Relaxed surfaces of CuSi2GaP4 (I-42m)

Miller indices refer to the conventional cell with roughly a = 5.3 Å, c = 10.6 Å. A slab's termination, or an adsorbate's site, needn't be the most stable one. Unless it was free, the lattice is the bulk crystal's, which may come from another functional.

A (102) slab (6 Cu, 6 Ga, 24 P and 12 Si atoms), relaxed in r2SCAN+rVV10:
48
Lattice="5.2286 0 0 0 14.9438 0 0 0 23.543" pbc="T T F"
P 3.959 1.931 6.601
P 4.052 9.413 6.893
P 3.859 5.775 7.034
P 3.684 13.294 7.05
Ga 4.965 3.758 7.486
Cu 4.843 11.422 7.497
Si 4.754 0.196 7.643
Si 4.959 7.634 7.734
Cu 2.923 1.908 8.735
Ga 2.745 9.584 8.822
P 1.385 0.213 8.973
P 1.485 3.724 9.006
Si 2.693 5.653 8.955
P 1.498 7.567 9.018
P 1.263 11.406 8.965
Si 2.611 13.214 8.988
P 4.083 5.73 10.744
Cu 0.034 7.652 10.716
P 3.967 2.046 10.776
P 3.981 9.497 10.832
Ga 0.097 0.156 10.922
Si 0.119 3.836 10.861
Si 0.031 11.372 10.876
P 3.905 13.222 10.938
Ga 2.712 5.795 12.621
P 1.291 7.673 12.605
Si 2.734 2.115 12.682
Si 2.645 9.523 12.667
P 1.366 11.398 12.711
P 1.469 0.221 12.799
P 1.352 3.905 12.767
Cu 2.648 13.242 12.827
P 4.099 2.227 14.537
P 4.112 13.328 14.525
Si 0.079 0.298 14.588
P 3.999 5.738 14.57
Si 5.225 7.68 14.555
P 3.877 9.488 14.578
Ga 0.131 11.311 14.722
Cu 0.308 4.043 14.808
Si 2.345 13.261 15.809
Si 2.139 5.755 15.9
Cu 2.229 9.473 16.046
Ga 2.351 2.193 16.057
P 1.245 0.176 16.509
P 1.069 7.601 16.494
P 1.437 11.482 16.65
P 1.344 4.02 16.942

A (110) slab (3 Cu, 3 Ga, 12 P and 6 Si atoms), relaxed in r2SCAN+rVV10 with the first 8 atoms held:
24
Lattice="6.4931 0 0 -2.2827 6.0786 0 0 0 23.4413" pbc="T T F"
Ga 0 0 10.767
P -0.015 2.33 10.767
Cu 2.105 3.039 10.767
P 2.024 5.273 10.767
Si 3.247 0 12.616
P 3.206 2.277 12.558
Si -1.141 3.039 12.616
P -1.182 5.316 12.674
P -0.247 2.343 6.94
P 1.93 5.486 6.94
Cu 6.238 0.176 7.502
Ga 1.808 3.245 7.505
Si -1.098 2.995 8.867
P -1.132 5.282 8.889
Si 1.02 6.054 8.867
P 3.247 2.249 8.981
P -0.132 2.197 14.468
Ga 2.051 3.077 14.483
P 2.107 5.43 14.468
Cu -2.034 5.906 14.73
Si 2.758 0.238 15.732
Si 4.957 3.413 15.732
P 3.099 2.351 16.522
P -1.127 5.278 16.862

A (103) slab (8 Cu, 8 Ga, 32 P and 16 Si atoms), relaxed in r2SCAN+rVV10:
64
Lattice="5.2286 0 0 0 18.974 0 0 0 25.9072" pbc="T T F"
P 3.713 4.823 7.37
Ga 4.33 2.366 7.537
P 3.903 8.476 7.92
P 2.018 13.767 7.95
P 1.663 17.755 7.996
Si 4.766 6.518 8.369
Cu 2.672 0.794 8.548
Si 2.538 15.874 8.722
P 1.239 2.545 8.845
Cu 4.729 10.343 8.836
P 3.668 12.389 8.961
Si 2.515 4.397 9.186
Si 0.232 13.795 9.455
P 1.31 6.28 9.638
Ga 2.562 8.277 9.817
P 4.415 15.751 9.777
Ga 0.326 17.811 9.893
P 3.983 0.534 10.329
P 1.14 10.135 10.342
Si 0.061 2.314 10.744
Si 2.592 11.814 10.917
P 3.939 4.161 10.979
P 1.425 13.662 11.338
Cu 5.106 6.058 11.355
Cu 2.776 15.503 11.354
P 3.836 7.866 11.811
P 1.521 17.314 11.866
Si 2.778 0.174 12.233
Si 5.172 9.641 12.251
P 1.332 1.934 12.623
Ga 2.593 3.869 12.811
P 3.849 11.422 12.753
Ga 5.207 13.308 13.096
P 1.235 5.755 13.155
P 3.947 15.243 13.284
Si 2.558 7.536 13.656
Si 0.164 17.003 13.674
P 4.135 18.837 14.041
P 1.222 9.311 14.096
Cu 0.162 1.674 14.554
P 4.04 3.515 14.57
Cu 2.491 11.119 14.553
P 1.325 13.016 14.929
Si 5.206 5.363 14.99
Si 2.675 14.863 15.163
P 3.755 7.042 15.565
P 1.369 16.643 15.578
Ga 2.94 18.34 16.014
P 1.801 1.426 16.131
Ga 5.176 8.9 16.09
P 3.925 10.897 16.27
Si 2.846 3.382 16.452
Si 5.13 12.781 16.721
P 1.054 4.788 16.947
Cu 2.115 6.835 17.072
P 3.853 14.632 17.062
Si 5.153 1.303 17.185
Cu 0.058 16.383 17.36
Si 2.152 10.659 17.538
P 4.278 18.396 17.912
P 4.633 3.41 17.957
P 1.288 8.701 17.988
Ga 1.716 14.811 18.371
P 1.099 12.354 18.538

A (211) slab (5 Cu, 5 Ga, 20 P and 10 Si atoms), relaxed in r2SCAN+rVV10 with the first 16 atoms held:
40
Lattice="6.4931 0 0 0.1775 9.839 0 0 0 25.2923" pbc="T T F"
Si 1.141 2.122 10.496
P 5.489 2.807 10.837
Ga 0.177 8.45 11.067
P 4.484 9.196 11.37
Si 5.529 4.938 11.638
P 3.383 5.667 11.871
Cu 4.388 1.427 12.209
P 2.268 2.085 12.476
Si 3.424 7.755 12.78
P 1.278 8.44 13.121
Ga 2.283 4.244 13.351
P 0.096 4.99 13.654
Si 1.141 0.733 13.922
P 5.489 1.461 14.155
Cu 0.177 7.06 14.494
P 4.55 7.718 14.76
P 5.334 4.299 7.279
Si 0.578 2.886 7.54
P 4.231 0.567 7.669
Cu 6.425 0.713 7.888
P 3.267 7.193 8.211
Ga 4.273 2.633 8.698
Si 5.026 6.023 8.655
P 2.13 3.577 9.102
Si 3.541 9.167 9.286
P 1.18 0.027 9.59
Cu 2.439 5.702 9.79
P 0.186 6.274 10.193
Si 5.603 3.514 15.155
P 3.446 4.177 15.473
Ga 4.339 0.008 15.691
P 2.084 0.718 15.98
Si 3.636 6.34 16.202
Cu 1.923 2.908 16.468
P 1.473 6.783 16.467
Si 0.889 8.849 16.572
P 6.365 3.312 17.245
Ga 6.35 5.547 17.507
P 5.522 9.121 17.755
P 4.713 7.057 18.127
